Relaxed structures from a DFT study of these cases:
- the reaction Hf(dmae)* + Hdmae(g) → Hf(dmae)2* + H* (on O) (dmae = 2-dimethylaminoethoxide) at a top Hf atom (originally bonded to 6 O) on bare monoclinic HfO2(-111)
- a top Hf atom (originally bonded to 6 O) carrying 1 dmae (the surface has 1 H on its O atoms; dmae = 2-dimethylaminoethoxide) on bare monoclinic HfO2(-111)
- a top Hf atom (originally bonded to 6 O) carrying 2 dmae (the surface has 2 H on its O atoms; dmae = 2-dimethylaminoethoxide) on bare monoclinic HfO2(-111)

They can include metastable forms and reference structures, such as a clean host or a free molecule. Learned potentials proposed many of the starting structures, and made any amorphous part.

A slab (C8H22Hf36N2O74), relaxed in r2SCAN+rVV10 with the first 36 atoms held:
142
Lattice="11.8704 0 0 -4.9449 11.0328 0 0 0 27.5" pbc="T T F"
O 7.925 3.174 6
O 2.319 6.852 6
O -3.286 10.529 6
O 10.59 0.415 6.448
O 4.985 4.093 6.448
O -0.62 7.771 6.448
O 4.385 0.5 6.553
O -1.22 4.177 6.553
O 5.045 7.855 6.553
O 8.164 0.628 6.949
Hf 9.442 2.306 6.904
O 2.559 4.306 6.949
Hf 3.837 5.984 6.904
O -3.046 7.983 6.949
Hf -1.768 9.662 6.904
O 1.771 1.988 7.136
O 8.036 5.665 7.136
O 2.431 9.343 7.136
Hf 3.791 2.556 7.16
Hf -1.815 6.234 7.16
Hf 4.451 9.911 7.16
Hf 6.25 0.095 7.445
Hf 0.579 0.316 7.425
Hf 0.645 3.773 7.445
Hf 6.844 3.994 7.425
Hf 6.91 7.45 7.445
Hf 1.239 7.671 7.425
O 5.826 2.099 7.943
O 0.221 5.776 7.943
O 6.486 9.454 7.943
O -0.571 2.208 8.154
O 5.695 5.886 8.154
O 0.089 9.564 8.154
O 8.513 3.061 8.492
O 2.908 6.738 8.492
O -2.697 10.416 8.492
O 3.735 2.904 9.135
O -1.867 6.562 9.123
O 4.39 10.266 9.141
O 6.647 0.169 9.508
O 1.037 3.847 9.501
O 7.29 7.543 9.49
O 0.235 0.277 9.732
O 6.482 3.939 9.73
O 0.895 7.621 9.734
Hf -0.106 5.689 10.035
Hf 6.119 9.394 10.041
Hf 5.492 2.024 10.062
O 4.224 0.421 10.187
O -1.39 4.108 10.231
O 4.86 7.789 10.182
Hf -0.297 2.251 10.285
Hf 5.984 5.925 10.257
Hf 0.39 9.598 10.269
Hf 8.511 3.519 10.483
Hf 2.926 7.209 10.506
Hf -2.658 10.875 10.457
O 9.646 1.68 10.571
O 4.053 5.353 10.6
O -1.566 9.031 10.552
Hf -2.839 7.439 10.713
Hf 8.378 0.09 10.806
Hf 2.794 3.769 10.761
O 8.027 5.518 11.018
O 1.779 1.828 11.052
O 2.427 9.191 11.074
O 7.231 1.92 11.284
O 1.618 5.584 11.285
O -3.981 9.286 11.262
O -1.083 6.605 11.608
O 4.47 2.833 11.665
O 5.185 10.242 11.666
O 6.049 6.496 12.237
O -0.205 2.691 12.322
O 0.392 10.037 12.295
O 8.831 3.62 12.593
O 3.178 7.232 12.63
O -2.361 10.944 12.575
O -3.162 7.364 12.806
O 2.43 3.667 12.886
O 3.058 11.024 12.916
Hf 1.514 1.701 13.176
Hf 7.66 5.481 13.292
Hf -3.585 9.36 13.305
O 6.42 3.844 13.375
Hf 1.973 5.669 13.397
Hf 2.086 9.121 13.351
Hf 7.624 2.042 13.46
O -0.014 5.075 13.621
Hf -1.147 6.887 13.574
O 0.311 0.135 13.702
Hf 4.49 3.243 13.691
O 0.86 7.437 13.72
Hf 5.17 10.577 13.695
Hf -1.362 3.495 13.768
Hf 5.069 7.163 13.813
O 6.409 8.823 13.847
O 5.692 1.487 13.889
O 9.726 1.545 13.87
Hf -0.506 10.818 13.872
O 3.951 5.308 14.174
O -1.748 8.987 14.229
O 3.217 1.636 14.336
O -2.364 5.4 14.321
O 3.939 8.972 14.327
O 6.581 6.273 14.754
O 0.999 9.956 14.799
O 0.317 2.628 14.952
O 8.182 2.832 15.28
H 1.164 4.04 15.375
O 1.695 4.873 15.525
H 2.594 4.617 15.768
H 7.243 4.506 16.047
H 1.05 1.039 16.055
C 0.308 1.839 16.145
N 5.46 10.958 16.151
H 8.37 0.453 16.271
H 10.028 1.972 16.286
C 7.503 3.48 16.324
H -4.505 10.066 16.348
H 6.302 1.697 16.37
N 4.949 3.297 16.386
H 5.504 5.339 16.439
H 6.009 8.953 16.474
H 3.754 9.761 16.499
C 10.826 1.287 16.587
H 4.039 1.425 16.713
C 6.355 9.95 16.739
C 4.107 10.764 16.721
C 6.261 2.711 16.775
H 2.931 2.787 16.776
H 0.645 2.487 16.965
C 3.934 2.457 17.041
C 4.872 4.644 16.986
H 3.849 5.019 16.964
H 8.188 3.55 17.182
H 10.842 1.266 17.689
H 6.384 10.05 17.833
H 4.127 10.927 17.808
H 6.26 2.631 17.874
H 5.177 4.599 18.042
H 4.049 2.502 18.134

A slab (C8H22Hf36N2O74), relaxed in r2SCAN+rVV10 with the first 36 atoms held:
142
Lattice="11.8704 0 0 -4.9449 11.0328 0 0 0 27.5" pbc="T T F"
O 7.925 3.174 6
O 2.319 6.852 6
O -3.286 10.529 6
O 10.59 0.415 6.448
O 4.985 4.093 6.448
O -0.62 7.771 6.448
O 4.385 0.5 6.553
O -1.22 4.177 6.553
O 5.045 7.855 6.553
O 8.164 0.628 6.949
Hf 9.442 2.306 6.904
O 2.559 4.306 6.949
Hf 3.837 5.984 6.904
O -3.046 7.983 6.949
Hf -1.768 9.662 6.904
O 1.771 1.988 7.136
O 8.036 5.665 7.136
O 2.431 9.343 7.136
Hf 3.791 2.556 7.16
Hf -1.815 6.234 7.16
Hf 4.451 9.911 7.16
Hf 6.25 0.095 7.445
Hf 0.579 0.316 7.425
Hf 0.645 3.773 7.445
Hf 6.844 3.994 7.425
Hf 6.91 7.45 7.445
Hf 1.239 7.671 7.425
O 5.826 2.099 7.943
O 0.221 5.776 7.943
O 6.486 9.454 7.943
O -0.571 2.208 8.154
O 5.695 5.886 8.154
O 0.089 9.564 8.154
O 8.513 3.061 8.492
O 2.908 6.738 8.492
O -2.697 10.416 8.492
O 3.741 2.913 9.126
O -1.876 6.571 9.123
O 4.392 10.263 9.123
O 6.639 0.174 9.501
O 1.026 3.849 9.499
O 7.302 7.533 9.494
O 0.228 0.274 9.74
O 6.504 3.947 9.734
O 0.887 7.628 9.72
Hf 5.492 2.031 10.033
Hf -0.105 5.696 10.036
Hf 6.146 9.377 10.027
O 4.22 0.427 10.201
O -1.388 4.099 10.232
O 4.875 7.778 10.18
Hf -0.287 2.263 10.325
Hf 5.991 5.927 10.269
Hf 0.373 9.593 10.261
Hf 8.536 3.519 10.519
Hf 2.926 7.172 10.488
Hf -2.681 10.868 10.461
O 9.65 1.671 10.593
O 4.064 5.353 10.574
O -1.561 9.031 10.567
Hf 8.363 0.11 10.738
Hf 2.757 3.812 10.75
Hf -2.847 7.451 10.739
O 1.808 1.835 11.013
O 2.443 9.166 11.048
O 8.037 5.505 11.07
O 1.623 5.611 11.248
O 7.235 1.938 11.302
O -3.984 9.293 11.283
O 4.504 2.893 11.607
O -1.123 6.556 11.599
O 5.125 10.2 11.596
O -0.197 2.704 12.348
O 6.046 6.466 12.272
O 0.449 10.071 12.278
O 3.246 7.234 12.632
O -2.325 10.933 12.602
O 8.874 3.566 12.707
O -3.169 7.421 12.829
O 3.053 11.009 12.831
O 2.441 3.708 12.851
Hf 1.5 1.739 13.146
Hf 2.199 9.046 13.189
Hf 7.693 5.475 13.309
O 0.22 0.14 13.354
O 0.842 7.542 13.428
Hf -3.593 9.393 13.419
Hf 7.657 1.989 13.467
Hf -1.12 6.924 13.541
Hf 5.149 10.579 13.535
Hf 4.511 3.223 13.554
O 6.51 3.778 13.567
Hf 2.032 5.716 13.555
O 5.715 1.384 13.745
O 0.07 5.141 13.818
Hf -0.567 10.848 13.758
Hf 5.097 7.131 13.875
O 6.391 8.852 13.891
Hf -1.265 3.555 14.003
O 9.595 1.47 14.09
O 4.09 5.189 14.111
O -1.624 8.965 14.191
O 3.296 1.667 14.278
O -2.357 5.462 14.277
O 3.951 9.032 14.296
O 0.524 2.425 14.836
O 6.637 6.288 14.783
O 1.027 9.915 14.876
O 2.164 6.463 15.436
H 0.824 9.15 15.428
H 11.289 0.241 15.902
O 10.162 3.412 15.926
H 7.473 4.407 15.928
H 2.813 6.041 16.004
N -3.616 10.379 15.984
H 5.6 1.244 16.101
C 0.752 1.913 16.133
N 7.418 2.314 16.093
H 5.434 3.027 16.053
H 3.102 0.482 16.179
H -3.542 8.277 16.248
H 6.706 8.965 16.264
H 7.77 0.263 16.37
C 0.387 0.44 16.371
H 1.797 2.095 16.409
H 9.204 1.308 16.527
C 6.001 2.184 16.465
H -1.674 9.754 16.452
C 7.837 3.65 16.625
C 7.732 9.13 16.581
C -2.307 10.626 16.61
C 8.146 1.214 16.754
H 0.116 2.48 16.817
C 9.316 3.835 16.926
H 9.441 4.91 17.137
H 0.227 0.347 17.458
H 5.891 2.233 17.556
H 7.307 3.827 17.574
H -4.095 9.183 17.678
H -2.419 10.79 17.692
H 7.99 1.24 17.842
H 9.563 3.303 17.86

A slab (C8H22Hf36N2O74), relaxed in r2SCAN+rVV10 with the first 36 atoms held:
142
Lattice="11.8704 0 0 -4.9449 11.0328 0 0 0 27.5" pbc="T T F"
O 7.925 3.174 6
O 2.319 6.852 6
O -3.286 10.529 6
O 10.59 0.415 6.448
O 4.985 4.093 6.448
O -0.62 7.771 6.448
O 4.385 0.5 6.553
O -1.22 4.177 6.553
O 5.045 7.855 6.553
O 8.164 0.628 6.949
Hf 9.442 2.306 6.904
O 2.559 4.306 6.949
Hf 3.837 5.984 6.904
O -3.046 7.983 6.949
Hf -1.768 9.662 6.904
O 1.771 1.988 7.136
O 8.036 5.665 7.136
O 2.431 9.343 7.136
Hf 3.791 2.556 7.16
Hf -1.815 6.234 7.16
Hf 4.451 9.911 7.16
Hf 6.25 0.095 7.445
Hf 0.579 0.316 7.425
Hf 0.645 3.773 7.445
Hf 6.844 3.994 7.425
Hf 6.91 7.45 7.445
Hf 1.239 7.671 7.425
O 5.826 2.099 7.943
O 0.221 5.776 7.943
O 6.486 9.454 7.943
O -0.571 2.208 8.154
O 5.695 5.886 8.154
O 0.089 9.564 8.154
O 8.513 3.061 8.492
O 2.908 6.738 8.492
O -2.697 10.416 8.492
O 3.725 2.886 9.129
O -1.87 6.543 9.132
O 4.386 10.249 9.128
O 6.634 0.172 9.501
O 1.03 3.859 9.511
O 7.297 7.534 9.498
O 0.228 0.272 9.73
O 6.494 3.944 9.739
O 0.888 7.615 9.726
Hf 5.497 2.029 10.025
Hf -0.094 5.69 10.049
Hf 6.13 9.378 10.022
O 4.227 0.417 10.232
O 4.874 7.781 10.208
Hf -0.294 2.256 10.322
O -1.381 4.104 10.27
Hf 5.98 5.927 10.303
Hf 0.366 9.584 10.258
Hf 8.525 3.519 10.523
O 4.04 5.345 10.544
Hf 2.926 7.169 10.488
O -1.583 9.023 10.535
Hf -2.679 10.875 10.454
O 9.641 1.675 10.557
Hf 8.364 0.118 10.745
Hf -2.843 7.425 10.725
Hf 2.753 3.796 10.772
O 1.783 1.824 11.037
O 2.435 9.175 11.036
O 8.032 5.502 11.061
O 7.232 1.935 11.294
O 1.622 5.607 11.327
O -4.002 9.291 11.274
O 4.497 2.882 11.594
O -1.069 6.597 11.618
O 5.175 10.261 11.614
O 5.996 6.389 12.31
O 0.383 9.929 12.298
O -0.249 2.613 12.36
O 3.212 7.259 12.597
O -2.377 10.908 12.579
O 8.838 3.554 12.698
O -3.171 7.38 12.801
O 3.026 11.001 12.813
O 2.397 3.651 12.856
Hf 1.46 1.722 13.192
Hf 2.183 9.052 13.177
Hf 7.625 5.458 13.333
Hf -3.634 9.32 13.332
Hf 7.654 1.962 13.482
Hf 4.503 3.141 13.539
O 6.502 3.718 13.641
Hf 2.09 5.696 13.579
Hf -1.114 6.918 13.565
Hf 5.165 10.57 13.571
O 0.28 0.095 13.706
O 5.692 1.313 13.672
O 0.89 7.519 13.717
O 0.088 5.164 13.846
Hf -0.62 10.819 13.756
O 4.11 5.086 13.911
O 6.364 8.787 13.863
Hf -1.29 3.573 13.981
Hf 4.999 7.095 13.989
O 9.599 1.457 14.058
O -2.358 5.475 14.245
O 3.268 1.598 14.303
O -1.729 8.988 14.254
O 3.92 9.112 14.304
O 0.519 2.629 14.817
O 6.589 6.244 14.819
O 0.963 9.918 14.897
O 3.141 6.78 15.202
H 0.648 9.117 15.333
H 2.784 7.601 15.555
O 9.96 3.389 15.835
H 7.233 4.203 15.976
H 5.715 0.86 16.112
N 7.407 2.114 16.097
H 5.366 2.611 16.071
H 1.662 1.692 16.236
C 0.749 2.295 16.169
H 3.31 3.029 16.309
H 7.943 0.103 16.359
H 9.287 1.265 16.496
H -0.083 1.684 16.543
C 6.015 1.836 16.478
C 7.693 3.476 16.648
H 3.95 4.673 16.566
C 8.244 1.081 16.741
N 1.873 4.491 16.68
C 9.16 3.795 16.877
C 3.204 3.946 16.892
C 0.841 3.523 17.049
H -0.115 4.041 17.01
H 9.218 4.884 17.041
H 0.744 6.156 17.27
H 2.508 6.363 17.36
C 1.689 5.668 17.522
H 5.909 1.867 17.57
H 7.184 3.576 17.619
H 8.102 1.092 17.83
H 9.502 3.313 17.808
H 3.385 3.693 17.953
H 0.994 3.18 18.092
H 1.662 5.396 18.591

A slab (C8H22Hf36N2O74), relaxed in r2SCAN+rVV10 with the first 36 atoms held:
142
Lattice="11.8704 0 0 -4.9449 11.0328 0 0 0 27.5" pbc="T T F"
O 7.925 3.174 6
O 2.319 6.852 6
O -3.286 10.529 6
O 10.59 0.415 6.448
O 4.985 4.093 6.448
O -0.62 7.771 6.448
O 4.385 0.5 6.553
O -1.22 4.177 6.553
O 5.045 7.855 6.553
O 8.164 0.628 6.949
Hf 9.442 2.306 6.904
O 2.559 4.306 6.949
Hf 3.837 5.984 6.904
O -3.046 7.983 6.949
Hf -1.768 9.662 6.904
O 1.771 1.988 7.136
O 8.036 5.665 7.136
O 2.431 9.343 7.136
Hf 3.791 2.556 7.16
Hf -1.815 6.234 7.16
Hf 4.451 9.911 7.16
Hf 6.25 0.095 7.445
Hf 0.579 0.316 7.425
Hf 0.645 3.773 7.445
Hf 6.844 3.994 7.425
Hf 6.91 7.45 7.445
Hf 1.239 7.671 7.425
O 5.826 2.099 7.943
O 0.221 5.776 7.943
O 6.486 9.454 7.943
O -0.571 2.208 8.154
O 5.695 5.886 8.154
O 0.089 9.564 8.154
O 8.513 3.061 8.492
O 2.908 6.738 8.492
O -2.697 10.416 8.492
O 3.751 2.931 9.105
O -1.87 6.586 9.144
O 4.397 10.253 9.134
O 6.645 0.166 9.495
O 1.019 3.877 9.502
O 7.314 7.542 9.506
O 0.221 0.265 9.742
O 6.492 3.953 9.735
O 0.902 7.64 9.719
Hf 5.504 2.024 10.029
Hf 6.153 9.38 10.029
O 4.215 0.421 10.135
Hf -0.141 5.724 10.053
O -1.394 4.116 10.222
O 4.876 7.784 10.156
Hf -0.302 2.274 10.323
Hf 6.008 5.928 10.301
Hf 0.363 9.601 10.259
Hf -2.672 10.888 10.447
Hf 8.521 3.539 10.519
Hf 2.952 7.217 10.47
O 9.647 1.674 10.574
O 4.068 5.355 10.638
O -1.568 9.042 10.582
Hf 8.377 0.115 10.747
Hf 2.765 3.779 10.687
Hf -2.817 7.421 10.802
O 1.765 1.847 10.989
O 8.048 5.527 11.072
O 2.434 9.193 11.06
O 7.228 1.912 11.255
O 1.626 5.641 11.262
O -3.98 9.28 11.298
O 4.375 2.734 11.58
O 5.174 10.223 11.648
O -1.052 6.605 11.68
O 6.087 6.598 12.269
O 0.431 10.115 12.283
O -0.225 2.695 12.351
O 8.884 3.552 12.614
O 3.239 7.296 12.607
O -2.351 10.984 12.552
O 8.026 0.03 12.849
O 2.434 3.72 12.782
O 6.296 3.92 12.935
O -3.131 7.401 12.918
Hf 1.481 1.757 13.16
Hf 2.184 9.113 13.206
Hf 1.993 5.708 13.306
Hf -3.585 9.384 13.332
Hf 7.642 2.075 13.4
Hf 7.656 5.382 13.372
Hf 4.469 3.307 13.493
O 0.273 0.139 13.59
Hf 5.165 10.615 13.603
Hf -1.109 6.931 13.745
O 0.929 7.561 13.695
Hf -0.584 10.954 13.762
O 5.703 1.591 13.883
O 0.126 5.184 13.881
Hf 5.119 7.186 13.862
O 6.42 8.864 13.986
O 9.622 1.512 14.149
Hf -1.304 3.525 14.053
O 3.856 5.317 14.192
O -2.318 5.396 14.226
O -1.682 9.165 14.234
O 3.272 1.693 14.259
O 3.936 9.062 14.32
O 0.56 2.615 14.763
O 6.535 6.187 14.8
O 1.101 10.121 14.807
O 7.789 3.488 14.934
H 1.603 10.834 15.256
H 0.54 2.614 15.722
H 6.031 3.284 16.013
O -1.302 3.602 16.073
C 7.12 3.429 16.164
H 8.679 6.922 16.239
H -0.226 8.939 16.184
N -1.061 7.014 16.266
H 0.94 7.65 16.438
H -2.489 8.544 16.385
N 7.163 0.974 16.73
H 7.216 4.389 16.679
H 9.158 4.983 16.659
H 0.238 5.416 16.678
C -2.391 7.506 16.694
C -0.058 8.002 16.699
H 5.129 1.514 16.83
H 9.052 0.089 16.86
H 8.766 2.311 16.863
C -1.724 4.603 16.935
C 7.688 2.318 17.033
C -0.738 5.768 17.022
H 2.748 9.999 17.054
H 0.524 10.842 17.165
C 5.828 0.828 17.311
C 3.114 10.999 17.295
H -2.481 7.449 17.787
H -0.114 8.151 17.786
H -1.817 4.181 17.948
H 7.506 2.543 18.099
H -0.634 6.07 18.075
H 8.144 0.06 18.39
H 5.838 1.039 18.393

A slab (C8H22Hf36N2O74), relaxed in r2SCAN+rVV10 with the first 36 atoms held:
142
Lattice="11.8704 0 0 -4.9449 11.0328 0 0 0 27.5" pbc="T T F"
O 7.925 3.174 6
O 2.319 6.852 6
O -3.286 10.529 6
O 10.59 0.415 6.448
O 4.985 4.093 6.448
O -0.62 7.771 6.448
O 4.385 0.5 6.553
O -1.22 4.177 6.553
O 5.045 7.855 6.553
O 8.164 0.628 6.949
Hf 9.442 2.306 6.904
O 2.559 4.306 6.949
Hf 3.837 5.984 6.904
O -3.046 7.983 6.949
Hf -1.768 9.662 6.904
O 1.771 1.988 7.136
O 8.036 5.665 7.136
O 2.431 9.343 7.136
Hf 3.791 2.556 7.16
Hf -1.815 6.234 7.16
Hf 4.451 9.911 7.16
Hf 6.25 0.095 7.445
Hf 0.579 0.316 7.425
Hf 0.645 3.773 7.445
Hf 6.844 3.994 7.425
Hf 6.91 7.45 7.445
Hf 1.239 7.671 7.425
O 5.826 2.099 7.943
O 0.221 5.776 7.943
O 6.486 9.454 7.943
O -0.571 2.208 8.154
O 5.695 5.886 8.154
O 0.089 9.564 8.154
O 8.513 3.061 8.492
O 2.908 6.738 8.492
O -2.697 10.416 8.492
O 3.729 2.916 9.139
O -1.875 6.549 9.136
O 4.405 10.259 9.127
O 6.643 0.183 9.494
O 1.041 3.855 9.521
O 7.301 7.522 9.502
O 6.498 3.95 9.731
O 0.873 7.609 9.733
O 0.247 0.294 9.754
Hf 5.467 2.039 10.044
Hf 6.14 9.387 10.042
Hf -0.112 5.698 10.067
O 4.213 0.426 10.159
O -1.391 4.102 10.224
O 4.872 7.794 10.19
Hf 0.381 9.602 10.249
Hf -0.274 2.275 10.335
Hf 5.966 5.933 10.273
Hf 8.544 3.514 10.475
O 4.036 5.363 10.545
Hf 2.912 7.209 10.473
Hf -2.663 10.892 10.466
O 9.653 1.68 10.588
O -1.567 9.028 10.559
Hf 8.393 0.069 10.739
Hf -2.804 7.43 10.743
Hf 2.819 3.777 10.812
O 2.41 9.198 11.007
O 1.802 1.86 11.087
O 8 5.502 11.07
O -3.987 9.269 11.248
O 7.239 1.917 11.265
O 1.617 5.582 11.309
O 4.513 2.851 11.649
O -1.117 6.541 11.674
O 5.185 10.235 11.662
O 5.925 6.351 12.32
O 0.392 10.092 12.251
O -0.199 2.71 12.374
O 3.22 7.278 12.534
O 8.845 3.578 12.621
O -2.395 10.908 12.558
O -3.23 7.371 12.832
O 3.064 11.014 12.813
O 2.578 3.761 13.016
Hf 1.474 1.708 13.215
Hf 7.645 5.396 13.188
Hf 7.626 1.971 13.298
Hf 2.053 9.148 13.277
Hf -3.651 9.347 13.28
Hf 1.914 5.756 13.427
O 6.511 3.744 13.532
O 0.803 7.506 13.51
O 0.246 0.108 13.566
Hf -1.2 6.934 13.731
Hf 5.141 10.62 13.699
Hf 4.536 3.013 13.793
Hf 4.872 7.26 13.828
O 5.747 1.375 13.883
O 6.351 8.774 13.856
Hf -0.561 10.752 13.852
Hf -1.345 3.556 14.007
O 0.044 5.14 13.984
O 9.485 1.556 14.128
O 9.406 5.419 14.196
O -1.78 8.997 14.213
O 3.236 1.479 14.339
O 3.888 9.075 14.288
O 3.407 6.107 14.717
O 0.981 9.906 14.754
O 0.361 2.422 14.857
O 6.405 6.137 14.862
H 6.018 5.352 15.304
O 4.591 3.949 15.529
H 4.032 4.748 15.599
O 9.917 3.587 15.907
H -4.061 10.076 16.013
C 0.462 1.811 16.135
H 0.259 8.561 16.149
N 5.813 10.743 16.147
H 1.356 1.175 16.153
N -1.018 6.869 16.254
H 1.084 7.013 16.338
H 6.615 8.791 16.271
H -3.108 7.214 16.387
H 10.235 1.708 16.507
H -2.085 8.656 16.521
C 6.883 9.812 16.531
H -0.053 5.035 16.574
H 8.816 5.153 16.646
C 0.21 7.593 16.642
H 4.32 9.326 16.639
H 3.763 11.001 16.588
C 11.102 1.071 16.654
C 9.74 4.596 16.847
C -2.176 7.609 16.797
H 0.642 2.602 16.873
C 4.588 10.351 16.882
C -0.939 5.551 16.951
H 7.078 9.879 17.611
H 11.267 0.968 17.739
H 0.243 7.722 17.732
H 9.616 4.13 17.836
H -2.204 7.522 17.891
H -0.762 5.782 18.012
H 4.746 10.448 17.963

A slab (C8H22Hf36N2O74), relaxed in r2SCAN+rVV10 with the first 36 atoms held:
142
Lattice="11.8704 0 0 -4.9449 11.0328 0 0 0 27.5" pbc="T T F"
O 7.925 3.174 6
O 2.319 6.852 6
O -3.286 10.529 6
O 10.59 0.415 6.448
O 4.985 4.093 6.448
O -0.62 7.771 6.448
O 4.385 0.5 6.553
O -1.22 4.177 6.553
O 5.045 7.855 6.553
O 8.164 0.628 6.949
Hf 9.442 2.306 6.904
O 2.559 4.306 6.949
Hf 3.837 5.984 6.904
O -3.046 7.983 6.949
Hf -1.768 9.662 6.904
O 1.771 1.988 7.136
O 8.036 5.665 7.136
O 2.431 9.343 7.136
Hf 3.791 2.556 7.16
Hf -1.815 6.234 7.16
Hf 4.451 9.911 7.16
Hf 6.25 0.095 7.445
Hf 0.579 0.316 7.425
Hf 0.645 3.773 7.445
Hf 6.844 3.994 7.425
Hf 6.91 7.45 7.445
Hf 1.239 7.671 7.425
O 5.826 2.099 7.943
O 0.221 5.776 7.943
O 6.486 9.454 7.943
O -0.571 2.208 8.154
O 5.695 5.886 8.154
O 0.089 9.564 8.154
O 8.513 3.061 8.492
O 2.908 6.738 8.492
O -2.697 10.416 8.492
O 3.73 2.917 9.133
O -1.866 6.567 9.121
O 4.399 10.284 9.132
O 6.649 0.173 9.502
O 1.051 3.854 9.51
O 7.291 7.537 9.489
O 0.251 0.307 9.747
O 6.482 3.94 9.732
O 0.89 7.618 9.74
Hf 5.5 2.021 10.047
Hf -0.103 5.689 10.026
Hf 6.127 9.403 10.031
O 4.215 0.417 10.138
O -1.39 4.11 10.191
O 4.864 7.797 10.158
Hf -0.291 2.288 10.331
Hf 5.979 5.926 10.263
Hf 0.381 9.602 10.263
Hf 8.522 3.526 10.491
Hf 2.934 7.22 10.493
Hf -2.657 10.9 10.468
O 9.668 1.686 10.599
O 4.05 5.355 10.592
O -1.566 9.028 10.58
Hf -2.846 7.436 10.703
Hf 8.385 0.1 10.779
Hf 2.822 3.765 10.784
O 8.007 5.517 11.033
O 1.76 1.869 11.122
O 2.429 9.202 11.052
O -3.989 9.292 11.238
O 7.251 1.919 11.277
O 1.608 5.577 11.299
O 4.445 2.76 11.621
O -1.112 6.542 11.612
O 5.183 10.228 11.655
O 6.004 6.491 12.256
O 0.412 10.114 12.272
O -0.197 2.832 12.398
O 8.893 3.61 12.586
O 3.244 7.236 12.583
O -2.358 10.923 12.564
O -3.202 7.388 12.784
O 8.026 0.025 12.882
O 2.594 3.786 13.027
Hf 1.477 1.745 13.237
O 6.414 3.779 13.213
Hf 7.598 5.431 13.271
Hf 2.107 9.158 13.302
Hf -3.593 9.368 13.266
Hf 7.686 2.058 13.426
Hf 1.885 5.751 13.37
Hf -1.183 6.949 13.549
O 0.816 7.52 13.462
O 0.295 0.137 13.594
Hf 4.56 2.994 13.707
Hf 5.173 10.618 13.674
Hf 5.039 7.278 13.83
O 5.785 1.392 13.932
O 9.714 1.551 13.938
O 6.417 8.827 13.883
Hf -0.515 10.746 13.889
Hf -1.388 3.559 13.968
O 0.044 5.172 13.968
O -2.396 5.467 14.197
O -1.755 8.964 14.224
O 3.24 1.502 14.348
O 3.937 9.055 14.296
O 3.399 6.089 14.78
O 6.413 6.133 14.753
O 1.001 9.867 14.784
O 0.332 2.497 14.907
O 8.363 3.216 15.121
H 3.754 5.293 15.276
O 4.708 4.026 15.434
H 5.454 4.662 15.425
H 1.145 0.9 15.941
C 0.423 1.713 16.086
H -1.596 6.641 16.146
N 5.534 10.87 16.135
H 8.448 0.413 16.252
H 8.356 5.606 16.308
H 7.406 9.908 16.329
H 10.18 1.884 16.362
C 7.999 3.512 16.45
H 6.01 8.838 16.436
H 6.914 3.64 16.532
H 3.795 9.725 16.512
C 10.965 1.166 16.597
C 6.388 9.82 16.71
C 4.177 10.721 16.712
H -0.064 5.972 16.771
H 0.84 2.341 16.88
N -1.73 4.695 16.92
C 8.668 4.782 16.946
C -1.142 6.032 16.929
H 8.262 2.666 17.107
H 11.038 1.102 17.694
H 6.414 9.907 17.805
H 4.204 10.905 17.795
H -1.33 6.552 17.883
H 8.314 4.997 17.969
H -0.175 3.862 18.063
C -1.254 4.008 18.119
H 10.132 3.042 18.224
H -1.475 4.597 19.024
